Relaxed surfaces of La2Si3 (Cmcm)

Miller indices refer to the conventional cell with roughly a = 4.4 Å, b = 26.0 Å, c = 4.0 Å. A slab's termination, or an adsorbate's site, needn't be the most stable one. Unless it was free, the lattice is the bulk crystal's, which may come from another functional.

A (010) slab (4 La and 6 Si atoms), relaxed in r2SCAN:
10
Lattice="4.0537 0 0 0 4.5419 0 0 0 25.8252" pbc="T T F"
La 3.04 0 7.865
Si 1.013 2.271 8.589
Si 3.04 2.271 9.929
La 1.013 0 11.175
Si 3.04 2.271 12.313
Si 1.013 2.271 13.512
La 3.04 0 14.65
Si 1.013 2.271 15.896
Si 3.04 2.271 17.236
La 1.013 0 17.96
